Relaxed structures from a DFT study of Si on Ga's site at the Ga core of the 30° Shockley partial in GaAs (F-43m)

They can include metastable forms and reference structures, such as a clean host or a free molecule. Learned potentials proposed many of the starting structures, and made any amorphous part.

The defect in the perfect supercell (As288Ga287Si), relaxed in r2SCAN:
576
Lattice="20.8284 -19.6372 0 20.8284 19.6372 0 0 0 16.0337" pbc="T T T"
As 20.834 -17.181 0
Ga 23.149 -16.363 0
As 16.204 -13.912 -0.001
As 23.149 -13.909 -0.001
Ga 18.518 -13.092 0
Ga 25.462 -13.092 0
As 11.575 -10.64 0
As 18.518 -10.638 -0.001
Ga 13.889 -9.82 0
Ga 20.832 -9.819 0
Ga 27.777 -9.82 0.002
As 13.889 -7.366 0
As 20.833 -7.364 -0.001
Ga 9.26 -6.548 0.001
Ga 16.203 -6.547 0
Ga 23.147 -6.545 -0.001
Ga 30.1 -6.529 0.02
As 9.26 -4.094 0.001
As 16.203 -4.093 0
As 23.143 -4.091 -0.001
As 30.078 -4.084 0.001
As 37.04 -4.083 0.008
Ga 4.634 -3.274 0.001
Ga 11.574 -3.276 0.001
Ga 18.515 -3.273 0.001
Ga 25.454 -3.27 0.001
Ga 32.389 -3.29 0.02
As 4.633 -0.82 0.001
As 11.574 -0.822 0.001
As 18.515 -0.819 0.001
As 25.457 -0.817 -0.001
As 39.349 -0.815 0.001
Ga 0.008 0.003 0.001
Ga 6.947 -0.003 0.001
Ga 13.888 -0.004 0.001
Ga 20.829 0 0.001
Ga 27.768 0.003 0.001
Ga 34.719 -0.002 0.002
As 6.946 2.452 0
As 13.888 2.451 0.001
As 20.83 2.454 0.001
As 27.773 2.455 -0.001
Ga 9.259 3.267 0.001
Ga 16.201 3.269 0.003
Ga 23.144 3.273 0.001
Ga 30.088 3.27 -0.001
Ga 37.032 3.271 0
As 9.258 5.723 0.001
As 16.203 5.726 0.003
As 23.145 5.727 0.001
As 30.089 5.724 -0.001
Ga 11.572 6.529 0.003
Ga 18.518 6.542 0.002
Ga 25.459 6.545 0.001
Ga 32.403 6.544 0
As 11.569 8.989 0.008
As 18.52 8.998 0.003
As 25.46 8.999 0.001
Ga 20.835 9.817 0.002
Ga 27.775 9.816 0.001
As 20.832 12.272 0.003
As 27.774 12.27 0.001
Ga 23.148 13.092 0.003
As 23.148 15.546 0.001
Ga 18.532 16.372 0.003
Ga 19.677 -16.363 2.005
As 19.676 -13.909 2.003
As 26.616 -13.912 2.004
Ga 15.047 -13.093 2.004
Ga 21.99 -13.091 2.004
As 15.047 -10.639 2.003
As 21.991 -10.637 2.003
As 28.928 -10.642 2.006
Ga 10.417 -9.821 2.005
Ga 17.361 -9.82 2.004
Ga 24.304 -9.818 2.003
As 10.417 -7.367 2.005
As 17.361 -7.365 2.004
As 24.311 -7.364 1.999
As 31.24 -7.371 2.013
Ga 12.731 -6.548 2.005
Ga 19.675 -6.546 2.004
Ga 26.626 -6.544 2
Ga 33.534 -6.529 2.009
As 5.789 -4.093 2.005
As 12.731 -4.094 2.005
As 19.673 -4.091 2.004
As 26.614 -4.091 2.002
As 33.564 -4.084 2.013
Ga 8.104 -3.276 2.006
Ga 15.045 -3.276 2.005
Ga 21.986 -3.272 2.004
Ga 28.921 -3.267 2.013
Ga 35.88 -3.264 2.013
As 1.162 -0.818 2.005
As 8.103 -0.821 2.005
As 15.045 -0.821 2.005
As 21.987 -0.818 2.005
As 28.929 -0.816 2.003
As 35.877 -0.814 2.006
Ga 3.477 -0.001 2.005
Ga 10.417 -0.004 2.006
Ga 17.358 -0.001 2.006
Ga 24.299 0.002 2.005
Ga 31.246 -0.01 2
Ga 38.193 0.004 2.006
As 31.248 2.445 1.999
As 3.475 2.453 2.004
As 10.417 2.451 2.005
As 17.358 2.454 2.006
As 24.301 2.455 2.005
As 38.191 2.456 2.004
Ga 5.789 3.27 2.005
Ga 12.73 3.267 2.006
Ga 19.672 3.272 2.006
Ga 26.615 3.274 2.005
Ga 33.56 3.271 2.003
As 12.731 5.723 2.007
As 19.673 5.727 2.006
As 26.616 5.727 2.005
As 33.561 5.724 2.003
Ga 8.101 6.539 2.007
Ga 21.988 6.545 2.006
Ga 28.931 6.543 2.005
Ga 15.039 6.551 2.001
As 15.04 9.015 1.998
As 21.988 9 2.006
As 28.931 8.997 2.005
Ga 10.41 9.809 2.013
Ga 17.359 9.818 2.003
Ga 24.303 9.818 2.006
As 17.343 12.273 1.998
As 24.302 12.272 2.007
Ga 19.667 13.094 2.001
Ga 26.617 13.089 2.006
As 19.677 15.547 2.007
Ga 21.993 16.366 2.006
As 20.833 -17.182 4.008
Ga 23.147 -16.365 4.009
As 16.205 -13.909 4.008
As 23.146 -13.911 4.008
Ga 18.519 -13.091 4.008
Ga 25.459 -13.094 4.009
As 11.575 -10.64 4.008
As 18.519 -10.637 4.007
As 25.459 -10.639 4.008
Ga 13.889 -9.82 4.008
Ga 20.833 -9.818 4.008
Ga 27.77 -9.821 4.011
As 13.89 -7.366 4.008
As 20.835 -7.364 4.006
As 27.772 -7.366 4.008
Ga 9.259 -6.548 4.01
Ga 16.204 -6.547 4.009
Ga 23.149 -6.545 4.005
Ga 30.079 -6.542 4.017
As 9.26 -4.094 4.009
As 16.203 -4.093 4.008
As 23.144 -4.091 4.007
As 30.086 -4.09 4.009
As 37.034 -4.089 4.011
Ga 4.633 -3.275 4.01
Ga 11.574 -3.276 4.01
Ga 18.515 -3.272 4.009
Ga 25.455 -3.271 4.009
Ga 32.395 -3.266 4.017
As 4.632 -0.82 4.009
As 11.574 -0.821 4.009
As 18.515 -0.817 4.01
As 25.459 -0.818 4.007
As 32.404 -0.816 4.009
As 39.348 -0.816 4.009
Ga 0.007 0.002 4.009
Ga 6.947 -0.003 4.01
Ga 13.887 -0.003 4.01
Ga 20.828 0.001 4.01
Ga 27.771 0.003 4.009
Ga 34.718 0.004 4.011
As 6.946 2.451 4.009
As 13.888 2.452 4.01
As 20.829 2.455 4.01
As 27.774 2.455 4.008
As 34.719 2.456 4.008
Ga 9.259 3.267 4.01
Ga 16.199 3.276 4.009
Ga 23.143 3.274 4.01
Ga 30.089 3.268 4.005
Ga 37.033 3.275 4.009
As 9.258 5.723 4.01
As 16.198 5.734 4.007
As 23.144 5.728 4.01
As 30.09 5.723 4.006
Ga 11.571 6.539 4.011
Ga 18.514 6.546 4.01
Ga 25.458 6.545 4.01
Ga 32.403 6.544 4.008
As 11.572 8.995 4.011
As 18.513 9.002 4.009
As 25.459 8.999 4.01
Ga 13.882 9.818 4.01
Ga 20.829 9.819 4.01
Ga 27.774 9.816 4.01
As 13.887 12.273 3.998
As 20.823 12.273 4.007
As 27.773 12.27 4.01
Ga 16.2 13.097 4.01
Ga 23.141 13.091 4.009
As 23.147 15.545 4.01
Ga 18.522 16.369 4.011
Ga 19.676 -16.363 6.013
As 19.675 -13.909 6.012
As 26.616 -13.913 6.012
Ga 15.047 -13.091 6.013
Ga 21.989 -13.092 6.013
As 15.047 -10.638 6.012
As 21.989 -10.637 6.012
As 28.928 -10.641 6.012
Ga 10.418 -9.821 6.013
Ga 17.361 -9.819 6.012
Ga 24.301 -9.819 6.013
As 10.418 -7.367 6.013
As 17.363 -7.365 6.012
As 24.302 -7.365 6.012
As 31.244 -7.367 6.012
Ga 12.732 -6.548 6.013
Ga 19.677 -6.546 6.012
Ga 26.612 -6.544 6.012
Ga 33.553 -6.542 6.014
As 5.789 -4.094 6.013
As 12.732 -4.094 6.013
As 19.674 -4.092 6.012
As 26.614 -4.091 6.012
As 33.562 -4.09 6.012
Ga 8.104 -3.276 6.014
Ga 15.045 -3.275 6.013
Ga 21.986 -3.273 6.012
Ga 28.924 -3.268 6.012
Ga 35.875 -3.266 6.013
As 1.162 -0.818 6.013
As 8.103 -0.822 6.013
As 15.045 -0.82 6.013
As 21.987 -0.818 6.012
As 28.93 -0.816 6.012
As 35.877 -0.815 6.012
Ga 3.476 -0.001 6.013
Ga 10.417 -0.004 6.014
Ga 17.357 0.003 6.014
Ga 24.3 0.001 6.013
Ga 31.242 0.004 6.012
Ga 38.192 0.004 6.013
As 3.475 2.453 6.013
As 10.416 2.451 6.013
As 17.356 2.46 6.014
As 24.302 2.455 6.012
As 31.246 2.455 6.012
As 38.19 2.456 6.012
Ga 5.788 3.27 6.013
Ga 12.729 3.268 6.014
Ga 19.671 3.275 6.014
Ga 26.615 3.274 6.013
Ga 33.56 3.274 6.012
As 12.73 5.724 6.013
As 19.671 5.73 6.014
As 26.617 5.727 6.013
As 33.561 5.727 6.012
Ga 8.1 6.541 6.013
Ga 15.041 6.546 6.014
Ga 21.986 6.547 6.015
Ga 28.932 6.541 6.013
As 15.042 9.004 6.014
As 21.985 9.001 6.014
As 28.932 8.996 6.013
Ga 10.41 9.815 6.013
Ga 17.357 9.819 6.014
Ga 24.3 9.818 6.014
As 17.355 12.274 6.014
As 24.296 12.272 6.014
Ga 19.671 13.094 6.014
Ga 26.614 13.089 6.015
As 19.675 15.547 6.013
Ga 21.991 16.366 6.014
As 20.833 -17.182 8.017
Ga 23.147 -16.365 8.017
As 16.204 -13.909 8.016
As 23.146 -13.911 8.017
Ga 18.518 -13.091 8.017
Ga 25.459 -13.094 8.017
As 11.576 -10.639 8.017
As 18.519 -10.637 8.017
As 25.459 -10.639 8.016
Ga 13.889 -9.82 8.017
Ga 20.832 -9.818 8.017
Ga 27.77 -9.821 8.015
As 13.89 -7.366 8.017
As 20.834 -7.364 8.017
As 27.771 -7.366 8.015
Ga 9.26 -6.549 8.017
Ga 16.204 -6.547 8.017
Ga 23.148 -6.545 8.019
Ga 30.078 -6.542 8.008
As 9.261 -4.094 8.017
As 16.203 -4.093 8.017
As 23.144 -4.091 8.016
As 30.085 -4.09 8.014
As 37.034 -4.088 8.014
Ga 4.633 -3.275 8.018
Ga 11.575 -3.276 8.018
Ga 18.516 -3.273 8.017
Ga 25.455 -3.271 8.016
Ga 32.395 -3.265 8.007
As 4.632 -0.82 8.017
As 11.574 -0.821 8.018
As 18.516 -0.818 8.016
As 25.458 -0.818 8.016
As 32.403 -0.816 8.015
As 39.348 -0.816 8.016
Ga 0.007 0.002 8.018
Ga 6.946 -0.003 8.018
Ga 13.888 -0.003 8.018
Ga 20.829 0 8.017
Ga 27.77 0.003 8.016
Ga 34.717 0.004 8.015
As 6.945 2.451 8.017
As 13.888 2.453 8.017
As 20.83 2.455 8.016
As 27.773 2.455 8.017
As 34.718 2.456 8.016
Ga 9.259 3.268 8.018
Ga 16.199 3.277 8.02
Ga 23.144 3.273 8.017
Ga 30.088 3.269 8.019
Ga 37.033 3.275 8.017
As 9.258 5.723 8.016
As 16.197 5.736 8.022
As 23.145 5.727 8.017
As 30.09 5.723 8.018
Ga 11.57 6.539 8.017
Ga 18.514 6.547 8.02
Ga 25.459 6.545 8.017
Ga 32.403 6.544 8.018
As 11.572 8.996 8.014
As 18.512 9.003 8.02
As 25.459 8.999 8.017
Ga 13.882 9.819 8.019
Ga 20.828 9.82 8.02
Ga 27.775 9.816 8.017
As 13.886 12.274 8.03
As 20.821 12.274 8.022
As 27.774 12.27 8.017
Ga 16.199 13.097 8.019
Ga 23.14 13.091 8.021
As 23.146 15.545 8.017
Ga 18.521 16.369 8.017
Ga 19.677 -16.363 10.021
As 19.676 -13.909 10.021
As 26.616 -13.912 10.021
Ga 15.047 -13.092 10.022
Ga 21.99 -13.091 10.021
As 15.047 -10.639 10.021
As 21.99 -10.637 10.021
As 28.927 -10.641 10.019
Ga 10.418 -9.821 10.021
Ga 17.361 -9.819 10.021
Ga 24.303 -9.818 10.021
As 10.418 -7.367 10.021
As 17.362 -7.365 10.021
As 24.31 -7.364 10.023
As 31.238 -7.371 10.011
Ga 12.732 -6.548 10.021
Ga 19.675 -6.546 10.021
Ga 26.623 -6.544 10.024
Ga 33.531 -6.526 10.019
As 5.789 -4.094 10.021
As 12.732 -4.094 10.021
As 19.673 -4.091 10.021
As 26.613 -4.091 10.02
As 33.563 -4.083 10.011
Ga 8.104 -3.276 10.022
Ga 15.045 -3.276 10.021
Ga 21.986 -3.272 10.021
Ga 28.92 -3.266 10.011
Ga 35.879 -3.263 10.013
As 1.161 -0.818 10.022
As 8.103 -0.821 10.022
As 15.045 -0.821 10.021
As 21.987 -0.818 10.02
As 28.929 -0.816 10.02
As 35.877 -0.814 10.018
Ga 3.476 -0.001 10.022
Ga 10.417 -0.004 10.022
Ga 17.358 -0.001 10.021
Ga 24.299 0.002 10.02
Ga 31.245 -0.008 10.024
Ga 38.193 0.004 10.02
As 31.248 2.447 10.023
As 3.475 2.453 10.021
As 10.416 2.452 10.022
As 17.359 2.455 10.021
As 24.301 2.455 10.021
As 38.19 2.456 10.02
Ga 5.788 3.27 10.022
Ga 12.73 3.267 10.022
Ga 19.673 3.272 10.021
Ga 26.615 3.274 10.021
Ga 33.56 3.272 10.021
As 12.73 5.724 10.02
As 19.673 5.727 10.021
As 26.617 5.727 10.021
As 33.561 5.725 10.021
Ga 8.1 6.54 10.02
Ga 21.988 6.545 10.022
Ga 28.931 6.544 10.022
Ga 15.039 6.552 10.03
As 15.037 9.018 10.032
As 21.988 9 10.021
As 28.932 8.997 10.021
Ga 10.409 9.809 10.014
Ga 17.358 9.819 10.027
Ga 24.303 9.818 10.022
As 17.34 12.274 10.032
As 24.302 12.272 10.021
Ga 19.665 13.095 10.03
Ga 26.617 13.089 10.021
As 19.676 15.547 10.02
Ga 21.993 16.365 10.022
As 20.833 -17.181 12.025
Ga 23.148 -16.364 12.026
As 16.204 -13.912 12.025
As 23.147 -13.909 12.025
Ga 18.518 -13.092 12.026
Ga 25.461 -13.092 12.026
As 11.575 -10.64 12.025
As 18.519 -10.638 12.025
As 25.463 -10.637 12.025
Ga 13.889 -9.82 12.025
Ga 20.832 -9.819 12.025
Ga 27.775 -9.82 12.023
As 13.889 -7.367 12.025
As 20.834 -7.365 12.025
As 27.789 -7.365 12.033
Ga 9.26 -6.548 12.026
Ga 16.203 -6.547 12.025
Ga 23.147 -6.545 12.025
Ga 30.096 -6.528 12.003
As 9.26 -4.094 12.025
As 16.203 -4.093 12.025
As 23.144 -4.091 12.024
As 30.077 -4.084 12.022
As 37.039 -4.082 12.018
Ga 4.635 -3.274 12.026
Ga 11.574 -3.276 12.026
Ga 18.515 -3.273 12.025
Ga 25.454 -3.27 12.024
Ga 32.388 -3.287 12.003
As 4.633 -0.82 12.026
As 11.574 -0.822 12.026
As 18.515 -0.818 12.025
As 25.457 -0.817 12.024
As 32.409 -0.833 12.033
As 39.348 -0.815 12.025
Ga 0.007 0.003 12.027
Ga 6.947 -0.003 12.027
Ga 13.888 -0.004 12.026
Ga 20.829 0 12.025
Ga 27.768 0.003 12.024
Ga 34.718 -0.001 12.023
As 6.946 2.452 12.026
As 13.888 2.451 12.025
As 20.83 2.454 12.025
As 27.773 2.455 12.025
As 34.718 2.451 12.025
Ga 9.259 3.267 12.027
Ga 16.201 3.269 12.026
Ga 23.143 3.273 12.025
Ga 30.088 3.27 12.025
Ga 37.032 3.272 12.025
As 9.258 5.724 12.025
As 16.203 5.726 12.025
As 23.145 5.727 12.025
As 30.089 5.724 12.025
Ga 11.571 6.529 12.026
Ga 18.518 6.542 12.027
Ga 25.459 6.545 12.026
Ga 32.403 6.544 12.025
As 11.568 8.989 12.018
As 18.52 8.998 12.025
As 25.46 8.999 12.025
Ga 20.835 9.817 12.027
Ga 27.775 9.816 12.026
As 20.832 12.272 12.025
As 27.774 12.271 12.025
Ga 23.149 13.092 12.026
As 23.148 15.546 12.026
Ga 18.532 16.372 12.026
Ga 13.873 9.8 12.05
As 13.859 12.293 12.073
Ga 16.214 13.111 12.05
Ga 19.674 -16.367 14.03
As 19.675 -13.912 14.029
As 26.622 -13.905 14.029
Ga 15.046 -13.093 14.029
Ga 21.989 -13.093 14.03
As 15.047 -10.639 14.029
As 21.99 -10.638 14.029
As 28.941 -10.624 14.029
Ga 10.417 -9.821 14.03
Ga 17.36 -9.82 14.029
Ga 24.303 -9.819 14.029
As 10.417 -7.367 14.03
As 17.361 -7.366 14.029
As 24.307 -7.364 14.028
As 31.298 -7.348 14.027
Ga 12.731 -6.548 14.03
Ga 19.674 -6.546 14.029
Ga 26.618 -6.542 14.029
Si 33.556 -6.545 14.034
As 5.79 -4.093 14.03
As 12.731 -4.094 14.03
As 19.673 -4.092 14.029
As 26.612 -4.09 14.028
As 33.561 -4.147 14.026
Ga 8.104 -3.276 14.031
Ga 15.045 -3.276 14.03
Ga 21.985 -3.272 14.029
Ga 28.919 -3.265 14.029
Ga 35.9 -3.287 14.031
As 1.163 -0.817 14.03
As 8.103 -0.821 14.03
As 15.045 -0.821 14.03
As 21.986 -0.818 14.029
As 28.928 -0.815 14.028
As 35.865 -0.832 14.029
Ga 3.478 0.002 14.031
Ga 10.417 -0.005 14.031
Ga 17.358 -0.001 14.031
Ga 24.298 0.002 14.029
Ga 31.242 -0.003 14.029
Ga 38.187 -0.007 14.031
As 31.247 2.45 14.029
As 38.186 2.448 14.029
As 3.478 2.456 14.029
As 10.416 2.45 14.03
As 17.359 2.454 14.031
As 24.301 2.455 14.029
Ga 5.792 3.275 14.03
Ga 12.73 3.264 14.031
Ga 19.673 3.271 14.031
Ga 26.614 3.273 14.03
Ga 33.56 3.271 14.029
As 12.731 5.721 14.03
As 19.675 5.726 14.031
As 26.616 5.727 14.03
As 33.561 5.724 14.029
Ga 8.109 6.55 14.031
Ga 15.046 6.53 14.032
Ga 21.989 6.544 14.031
Ga 28.931 6.543 14.03
As 15.054 8.99 14.031
As 21.99 8.999 14.031
As 28.932 8.997 14.03
Ga 10.439 9.798 14.031
Ga 17.37 9.81 14.031
Ga 24.304 9.818 14.031
As 17.372 12.268 14.031
As 24.302 12.272 14.031
Ga 19.689 13.096 14.032
Ga 26.618 13.09 14.031
As 19.68 15.548 14.03
Ga 21.996 16.367 14.031
As 25.464 -10.636 16.032
As 27.792 -7.365 16.022
As 32.409 -0.836 16.022
As 34.718 2.45 16.032
Ga 13.876 9.799 16.016
As 13.864 12.29 15.989
Ga 16.217 13.11 16.017
